Relaxed structures: Fm-3m Cu(111) on P-3m1 Cs2PtC2(10-10)

16 cells of Cu(111) on 3 of Cs2PtC2(10-10), with [10-1] along [0001]; the film is strained by +3.0% and −3.3% in the plane and +0.2% along its normal. The learned potential PET-MAD placed the film on the substrate, for up to three pairs of terminations. DFT then relaxed up to 6 Å on each side of the interface, with the rest of the substrate held and the rest of the film rigid, and the same atoms of each slab alone.

The interface (C30Cs30Cu96Pt15), relaxed in r2SCAN+rVV10:
171
Lattice="5.1987 0 0 0 16.9145 0 0 0 50.4" pbc="T T F"
Cs 3.608 2.839 7.028
Cs 3.608 8.478 7.028
Cs 3.608 14.116 7.028
Pt 0.29 0.009 8.589
C 2.255 0.009 8.6
C 3.522 0.014 8.62
Pt 0.29 5.648 8.589
C 2.255 5.647 8.6
C 3.522 5.652 8.62
Pt 0.29 11.286 8.589
C 2.255 11.285 8.6
C 3.522 11.29 8.62
Cs 1.432 2.823 10.274
Cs 1.432 8.461 10.274
Cs 1.432 14.1 10.274
Cs 3.76 0 11.843
Cs 3.76 5.638 11.843
Cs 3.76 11.276 11.843
Pt 0 2.819 13.471
C 1.965 2.819 13.471
C 3.234 2.819 13.471
Pt 0 8.457 13.471
C 1.965 8.457 13.471
C 3.234 8.457 13.471
Pt 0 14.095 13.471
C 1.965 14.095 13.471
C 3.234 14.095 13.471
Cs 1.439 0 15.098
Cs 1.439 5.638 15.098
Cs 1.439 11.276 15.098
Cs 3.76 2.819 16.726
Cs 3.76 8.457 16.726
Cs 3.76 14.095 16.726
Pt 0 0 18.353
C 1.965 0 18.353
C 3.234 0 18.353
Pt 0 5.638 18.353
C 1.965 5.638 18.353
C 3.234 5.638 18.353
Pt 0 11.276 18.353
C 1.965 11.276 18.353
C 3.234 11.276 18.353
Cs 1.439 2.819 19.981
Cs 1.439 8.457 19.981
Cs 1.439 14.095 19.981
Cs 3.76 0 21.609
Cs 3.76 5.638 21.609
Cs 3.76 11.276 21.609
Pt 0 2.819 23.236
C 1.965 2.819 23.236
C 3.234 2.819 23.236
Pt 0 8.457 23.236
C 1.965 8.457 23.236
C 3.234 8.457 23.236
Pt 0 14.095 23.236
C 1.965 14.095 23.236
C 3.234 14.095 23.236
Cs 1.425 0.001 24.845
Cs 1.425 5.64 24.844
Cs 1.424 11.278 24.847
Cs 3.689 2.824 26.507
Cs 3.695 8.464 26.506
Cs 3.698 14.099 26.506
C 1.891 0.006 28.069
C 3.163 0.005 28.087
Pt 5.125 0.005 28.061
C 1.891 5.645 28.067
C 3.163 5.645 28.086
Pt 5.125 5.646 28.059
C 1.899 11.283 28.077
C 3.171 11.283 28.096
Pt 5.133 11.282 28.071
Cs 1.349 2.828 29.851
Cs 1.382 8.459 29.851
Cs 1.386 14.104 29.85
Cu 1.235 0.785 33.206
Cu 3.835 0.788 33.191
Cu 2.54 2.902 33.234
Cu 5.131 2.902 33.228
Cu 1.236 5.016 33.204
Cu 3.835 5.014 33.19
Cu 2.537 7.13 33.216
Cu 5.133 7.13 33.21
Cu 1.235 9.247 33.242
Cu 3.836 9.244 33.206
Cu 2.535 11.358 33.194
Cu 5.135 11.358 33.187
Cu 1.235 13.472 33.244
Cu 3.836 13.475 33.208
Cu 2.537 15.588 33.214
Cu 5.133 15.587 33.208
Cu 2.536 1.415 35.246
Cu 5.133 1.416 35.246
Cu 2.536 5.645 35.242
Cu 5.132 5.646 35.241
Cu 3.835 7.763 35.249
Cu 1.234 11.984 35.245
Cu 3.835 11.99 35.238
Cu 1.234 16.217 35.246
Cu 3.835 16.222 35.245
Cu 1.234 3.534 35.255
Cu 3.835 3.537 35.257
Cu 1.234 7.759 35.255
Cu 2.539 9.878 35.251
Cu 5.129 9.879 35.251
Cu 2.538 14.106 35.256
Cu 5.13 14.107 35.256
Cu 1.234 2.024 37.299
Cu 3.833 2.025 37.299
Cu 2.533 4.14 37.302
Cu 5.134 4.14 37.302
Cu 1.234 6.252 37.297
Cu 3.833 6.253 37.297
Cu 2.534 8.368 37.301
Cu 5.133 8.368 37.301
Cu 1.234 10.482 37.3
Cu 3.833 10.483 37.3
Cu 2.534 12.595 37.297
Cu 5.133 12.596 37.297
Cu 1.234 14.711 37.302
Cu 3.833 14.712 37.302
Cu 2.533 16.825 37.298
Cu 5.134 16.825 37.298
Cu 1.234 0.512 39.348
Cu 3.833 0.512 39.348
Cu 2.534 2.626 39.348
Cu 5.133 2.626 39.348
Cu 1.234 4.74 39.348
Cu 3.833 4.74 39.348
Cu 2.534 6.855 39.348
Cu 5.133 6.855 39.348
Cu 1.234 8.969 39.348
Cu 3.833 8.969 39.348
Cu 2.534 11.083 39.348
Cu 5.133 11.083 39.348
Cu 1.234 13.198 39.348
Cu 3.833 13.198 39.348
Cu 2.534 15.312 39.348
Cu 5.133 15.312 39.348
Cu 2.534 1.133 41.384
Cu 5.134 1.133 41.384
Cu 1.235 3.248 41.384
Cu 3.834 3.248 41.384
Cu 2.534 5.362 41.384
Cu 5.134 5.362 41.384
Cu 1.235 7.476 41.384
Cu 3.834 7.476 41.384
Cu 2.534 9.59 41.384
Cu 5.134 9.59 41.384
Cu 1.235 11.705 41.384
Cu 3.834 11.705 41.384
Cu 2.534 13.819 41.384
Cu 5.134 13.819 41.384
Cu 1.235 15.933 41.384
Cu 3.834 15.933 41.384
Cu 1.236 1.755 43.412
Cu 3.836 1.755 43.412
Cu 2.536 3.87 43.412
Cu 5.135 3.87 43.412
Cu 1.236 5.984 43.412
Cu 3.836 5.984 43.412
Cu 2.536 8.098 43.412
Cu 5.135 8.098 43.412
Cu 1.236 10.213 43.412
Cu 3.836 10.213 43.412
Cu 2.536 12.327 43.412
Cu 5.135 12.327 43.412
Cu 1.236 14.441 43.412
Cu 3.836 14.441 43.412
Cu 2.536 16.556 43.412
Cu 5.135 16.556 43.412

The strained slab of Fm-3m Cu(111) alone (Cu96), relaxed in r2SCAN+rVV10:
96
Lattice="5.1987 0 0 0 16.9145 0 0 0 24" pbc="T T F"
Cu 1.231 0.792 6.886
Cu 3.831 0.792 6.886
Cu 2.531 2.907 6.886
Cu 5.13 2.907 6.886
Cu 1.231 5.021 6.886
Cu 3.831 5.021 6.886
Cu 2.531 7.135 6.886
Cu 5.13 7.135 6.886
Cu 1.231 9.25 6.886
Cu 3.831 9.25 6.886
Cu 2.531 11.364 6.886
Cu 5.13 11.364 6.886
Cu 1.231 13.478 6.886
Cu 3.831 13.478 6.886
Cu 2.531 15.593 6.886
Cu 5.13 15.593 6.886
Cu 2.531 1.419 8.92
Cu 5.13 1.419 8.92
Cu 1.231 3.534 8.92
Cu 3.831 3.534 8.92
Cu 2.531 5.648 8.92
Cu 5.13 5.648 8.92
Cu 1.231 7.762 8.92
Cu 3.831 7.762 8.92
Cu 2.531 9.877 8.92
Cu 5.13 9.877 8.92
Cu 1.231 11.991 8.92
Cu 3.831 11.991 8.92
Cu 2.531 14.105 8.92
Cu 5.13 14.105 8.92
Cu 1.231 16.22 8.92
Cu 3.831 16.22 8.92
Cu 1.231 2.034 10.969
Cu 3.831 2.034 10.969
Cu 2.531 4.148 10.969
Cu 5.13 4.148 10.969
Cu 1.231 6.263 10.969
Cu 3.831 6.263 10.969
Cu 2.531 8.377 10.969
Cu 5.13 8.377 10.969
Cu 1.231 10.491 10.969
Cu 3.831 10.491 10.969
Cu 2.531 12.606 10.969
Cu 5.13 12.606 10.969
Cu 1.231 14.72 10.969
Cu 3.831 14.72 10.969
Cu 2.531 16.834 10.969
Cu 5.13 16.834 10.969
Cu 1.232 0.533 13.015
Cu 3.831 0.533 13.015
Cu 2.531 2.647 13.015
Cu 5.13 2.647 13.015
Cu 1.232 4.761 13.015
Cu 3.831 4.761 13.015
Cu 2.531 6.876 13.015
Cu 5.13 6.876 13.015
Cu 1.232 8.99 13.015
Cu 3.831 8.99 13.015
Cu 2.531 11.104 13.015
Cu 5.13 11.104 13.015
Cu 1.232 13.219 13.015
Cu 3.831 13.219 13.015
Cu 2.531 15.333 13.015
Cu 5.13 15.333 13.015
Cu 2.532 1.154 15.051
Cu 5.131 1.154 15.051
Cu 1.232 3.268 15.051
Cu 3.832 3.268 15.051
Cu 2.532 5.383 15.051
Cu 5.131 5.383 15.051
Cu 1.232 7.497 15.051
Cu 3.832 7.497 15.051
Cu 2.532 9.611 15.051
Cu 5.131 9.611 15.051
Cu 1.232 11.726 15.051
Cu 3.832 11.726 15.051
Cu 2.532 13.84 15.051
Cu 5.131 13.84 15.051
Cu 1.232 15.954 15.051
Cu 3.832 15.954 15.051
Cu 1.234 1.776 17.079
Cu 3.833 1.776 17.079
Cu 2.533 3.891 17.079
Cu 5.133 3.891 17.079
Cu 1.234 6.005 17.079
Cu 3.833 6.005 17.079
Cu 2.533 8.119 17.079
Cu 5.133 8.119 17.079
Cu 1.234 10.234 17.079
Cu 3.833 10.234 17.079
Cu 2.533 12.348 17.079
Cu 5.133 12.348 17.079
Cu 1.234 14.462 17.079
Cu 3.833 14.462 17.079
Cu 2.533 16.576 17.079
Cu 5.133 16.576 17.079
